Relaxed structures: I4/mmm Ca4Bi2O(001) on I4/mmm Ca4Sb2O(001)

1 cell of Ca4Bi2O(001) on 1 of Ca4Sb2O(001), with [100] along [010]; the film is strained by −0.9% and −0.9% in the plane and +0.7% along its normal. The learned potential PET-MAD placed the film on the substrate, for up to three pairs of terminations. DFT then relaxed up to 6 Å on each side of the interface, with the rest of the substrate held and the rest of the film rigid, and the same atoms of each slab alone.

The interface (6 Bi, 24 Ca, 6 O and 6 Sb atoms), relaxed in r2SCAN+rVV10:
42
Lattice="4.679 0 0 0 4.679 0 0 0 60.48" pbc="T T F"
Ca 0 0 7.248
Sb 2.336 2.341 7.484
O 0 4.677 9.717
Ca 0.001 2.338 9.774
Ca 2.338 4.676 9.773
Sb 2.339 2.339 12.041
Ca 0 0 12.463
Ca 2.339 2.339 15.217
Sb 0 0 15.639
Ca 2.339 0 17.903
Ca 0 2.339 17.903
O 2.339 2.339 17.903
Sb 0 0 20.167
Ca 2.339 2.339 20.589
Ca 0 0 23.343
Sb 2.339 2.339 23.765
Ca 0.001 2.338 26.018
O 0.001 4.678 26.023
Ca 2.34 4.678 26.018
Sb 2.341 2.337 28.267
Ca 0.002 4.677 28.659
Ca 2.343 2.332 31.454
Bi 0.004 4.672 31.852
Ca 0.004 2.332 34.171
O 2.344 2.332 34.169
Ca 2.344 4.671 34.171
Bi 0.004 4.671 36.491
Ca 2.343 2.332 36.876
Ca 0.004 4.671 39.729
Bi 2.344 2.332 40.114
Ca 0.006 2.332 42.445
O 0.004 4.671 42.447
Ca 2.343 4.671 42.448
Bi 2.344 2.332 44.779
Ca 0.004 4.671 45.164
Ca 2.343 2.332 48.016
Bi 0.004 4.671 48.402
Ca 0.002 2.332 50.733
Ca 2.341 4.67 50.732
O 2.342 2.33 50.8
Bi 0 4.671 53.126
Ca 2.341 2.332 53.278

The strained slab of I4/mmm Ca4Bi2O(001) alone (6 Bi, 12 Ca and 3 O atoms), relaxed in r2SCAN+rVV10:
21
Lattice="4.679 0 0 0 4.679 0 0 0 35.84" pbc="T T F"
Ca 2.346 2.328 7.061
Bi 0.006 4.668 7.249
Ca 0.006 2.328 9.615
O 2.346 2.328 9.555
Ca 2.346 4.668 9.617
Bi 0.007 4.668 11.969
Ca 2.347 2.328 12.354
Ca 0.007 4.668 15.206
Bi 2.347 2.328 15.591
Ca 0.009 2.328 17.922
O 0.007 4.668 17.924
Ca 2.346 4.668 17.925
Bi 2.347 2.328 20.256
Ca 0.007 4.668 20.641
Ca 2.346 2.328 23.494
Bi 0.007 4.668 23.879
Ca 0.005 2.328 26.211
Ca 2.345 4.666 26.209
O 2.345 2.327 26.277
Bi 0.003 4.667 28.604
Ca 2.344 2.328 28.756
